Relaxed structures: P4/mmm Ba2Nb5O9(001) on Im-3m W(100)

5 cells of Ba2Nb5O9(001) on 9 of W(100), with [2-10] along [001]; the film is strained by +1.7% and +1.7% in the plane and −0.9% along its normal. The learned potential PET-MAD placed the film on the substrate, for up to three pairs of terminations. DFT then relaxed up to 6 Å on each side of the interface, with the rest of the substrate held and the rest of the film rigid, and the same atoms of each slab alone.

The interface (10 Ba, 25 Nb, 45 O and 72 W atoms), relaxed in r2SCAN+rVV10:
152
Lattice="9.4765 0 0 0 9.4765 0 0 0 38.4" pbc="T T F"
W 1.586 1.579 7.663
W 4.745 1.579 7.663
W 7.904 1.579 7.663
W 1.586 4.738 7.663
W 4.745 4.738 7.663
W 7.904 4.738 7.663
W 1.586 7.897 7.663
W 4.745 7.897 7.663
W 7.904 7.897 7.663
W 0.002 0.001 9.058
W 3.161 0.001 9.058
W 6.32 0.001 9.058
W 0.002 3.159 9.058
W 3.161 3.159 9.058
W 6.32 3.159 9.058
W 0.002 6.318 9.058
W 3.161 6.318 9.058
W 6.32 6.318 9.058
W 1.58 1.579 10.709
W 4.739 1.579 10.709
W 7.898 1.579 10.709
W 1.58 4.738 10.709
W 4.739 4.738 10.709
W 7.898 4.738 10.709
W 1.58 7.897 10.709
W 4.739 7.897 10.709
W 7.898 7.897 10.709
W 0 0 12.252
W 3.159 0 12.252
W 6.318 0 12.252
W 0 3.159 12.252
W 3.159 3.159 12.252
W 6.318 3.159 12.252
W 0 6.318 12.252
W 3.159 6.318 12.252
W 6.318 6.318 12.252
W 7.907 1.579 13.836
W 1.585 4.75 13.846
W 4.733 4.728 13.846
W 7.888 7.899 13.835
W 1.592 1.591 13.853
W 4.745 1.574 13.858
W 7.897 4.739 13.855
W 1.573 7.905 13.857
W 4.725 7.887 13.852
W 0.013 0.017 15.383
W 3.159 0.002 15.416
W 6.339 3.14 15.402
W 0.026 3.18 15.403
W 3.172 3.158 15.409
W 3.146 6.321 15.408
W 6.292 6.299 15.401
W 9.457 6.339 15.402
W 6.305 9.463 15.383
W 8 1.536 16.959
W 4.784 1.554 17.043
W 1.563 4.739 16.998
W 4.756 4.741 16.995
W 7.898 4.741 17.04
W 1.536 7.926 17.041
W 7.795 7.942 16.953
W 1.626 1.654 17.075
W 4.69 7.827 17.071
W 3.16 0.004 18.521
W 6.606 2.89 18.512
W 9.189 6.601 18.512
W 6.252 9.279 18.547
W 0.069 0.192 18.55
W 3.454 3.209 18.574
W 0.185 3.39 18.611
W 6.129 6.095 18.609
W 2.869 6.279 18.574
Nb 2.075 1.792 20.357
Nb 4.256 7.7 20.352
O 3.165 0.007 20.617
O 0.29 0.803 20.598
O 6.936 2.006 20.605
O 3.913 3.021 20.613
O 0.972 3.605 20.622
O 5.356 5.89 20.623
O 2.415 6.476 20.613
O 8.869 7.496 20.599
O 6.036 8.698 20.602
Nb 7.895 0.025 20.741
Nb 5.971 3.933 20.706
Nb 0.36 5.565 20.702
O 7.903 4.748 20.851
Nb 3.164 0.013 22.704
Nb 0.306 0.943 22.73
O 5.045 0.975 22.665
Nb 6.935 1.932 22.693
Nb 4.076 2.86 22.675
Nb 1.253 3.787 22.743
O 3.164 4.75 22.705
Nb 5.075 5.714 22.743
Nb 2.251 6.64 22.676
Nb 8.871 7.572 22.683
O 1.284 8.527 22.662
Nb 6.022 8.558 22.73
O 8.844 2.838 22.773
Nb 7.903 4.753 22.814
O 6.962 6.664 22.769
Nb 7.902 0.011 24.653
Nb 2.224 1.898 24.658
Nb 5.989 3.802 24.675
Nb 0.338 5.7 24.674
Nb 4.103 7.603 24.658
O 3.164 0.013 24.811
O 0.334 0.943 24.818
O 6.941 1.895 24.81
O 4.101 2.862 24.794
O 1.267 3.794 24.829
O 5.062 5.709 24.829
O 2.226 6.64 24.794
O 8.865 7.608 24.805
O 5.994 8.558 24.819
O 7.902 4.751 24.918
Ba 5.064 0.964 26.662
Ba 8.855 2.859 26.662
Ba 3.169 4.755 26.662
Ba 6.959 6.65 26.662
Ba 1.273 8.545 26.662
O 7.897 0.009 26.814
O 2.211 1.904 26.814
O 6.002 3.799 26.814
O 0.316 5.695 26.814
O 4.106 7.59 26.814
O 3.167 0.013 28.788
Nb 7.903 0.014 28.778
O 0.318 0.96 28.789
Nb 2.217 1.909 28.778
O 6.958 1.909 28.788
O 4.108 2.856 28.789
O 1.272 3.804 28.788
Nb 6.008 3.805 28.778
O 7.899 4.751 28.789
Nb 0.322 5.7 28.778
O 5.062 5.699 28.788
O 2.213 6.646 28.789
Nb 4.113 7.595 28.778
O 8.853 7.595 28.788
O 6.003 8.541 28.789
Ba 5.067 0.964 30.557
Ba 8.858 2.86 30.557
Ba 3.172 4.755 30.557
Ba 6.963 6.65 30.557
Ba 1.277 8.546 30.557
O 7.893 0.004 30.731
O 2.207 1.9 30.731
O 5.998 3.795 30.731
O 0.312 5.69 30.731
O 4.103 7.586 30.731

The strained slab of P4/mmm Ba2Nb5O9(001) alone (10 Ba, 25 Nb and 45 O atoms), relaxed in r2SCAN+rVV10:
80
Lattice="9.4765 0 0 0 9.4765 0 0 0 24" pbc="T T F"
O 3.167 0.018 6.978
O 0.324 0.966 6.978
O 6.958 1.913 6.978
O 4.114 2.861 6.978
O 1.272 3.808 6.978
O 7.905 4.756 6.978
O 5.062 5.704 6.978
O 2.219 6.652 6.978
O 8.853 7.599 6.978
O 6.009 8.547 6.978
Nb 7.906 0.018 7.082
Nb 2.22 1.913 7.082
Nb 6.01 3.809 7.082
Nb 0.325 5.703 7.082
Nb 4.115 7.599 7.082
Nb 3.166 0.019 9.011
Nb 0.323 0.965 9.011
Nb 6.957 1.914 9.01
Nb 4.115 2.861 9.011
Nb 1.27 3.811 9.011
Nb 7.905 4.756 9.011
Nb 5.062 5.704 9.011
Nb 2.219 6.651 9.011
Nb 8.852 7.601 9.01
Nb 6.011 8.547 9.011
O 5.062 0.966 9.086
O 8.853 2.861 9.086
O 3.167 4.756 9.086
O 6.958 6.652 9.086
O 1.272 8.547 9.086
Nb 7.904 0.017 11.015
Nb 2.219 1.913 11.015
Nb 6.009 3.808 11.015
Nb 0.323 5.703 11.015
Nb 4.114 7.599 11.015
O 3.167 0.018 11.148
O 0.323 0.966 11.148
O 6.958 1.913 11.148
O 4.114 2.861 11.148
O 1.272 3.808 11.148
O 7.904 4.756 11.148
O 5.063 5.704 11.148
O 2.218 6.652 11.148
O 8.853 7.599 11.148
O 6.009 8.547 11.148
Ba 5.066 0.968 12.981
Ba 8.857 2.864 12.981
Ba 3.171 4.759 12.981
Ba 6.962 6.654 12.981
Ba 1.276 8.55 12.981
O 7.899 0.013 13.133
O 2.213 1.908 13.133
O 6.004 3.804 13.133
O 0.318 5.699 13.133
O 4.109 7.594 13.133
O 3.169 0.018 15.108
Nb 7.906 0.018 15.097
O 0.32 0.965 15.108
Nb 2.22 1.914 15.097
O 6.96 1.913 15.108
O 4.11 2.86 15.108
O 1.274 3.808 15.108
Nb 6.01 3.809 15.097
O 7.901 4.755 15.108
Nb 0.324 5.704 15.097
O 5.065 5.704 15.108
O 2.215 6.65 15.108
Nb 4.115 7.6 15.097
O 8.855 7.599 15.108
O 6.006 8.546 15.108
Ba 5.07 0.969 16.877
Ba 8.86 2.864 16.877
Ba 3.174 4.759 16.877
Ba 6.965 6.655 16.877
Ba 1.279 8.55 16.877
O 7.895 0.009 17.05
O 2.209 1.904 17.05
O 6 3.799 17.05
O 0.314 5.695 17.05
O 4.105 7.59 17.05
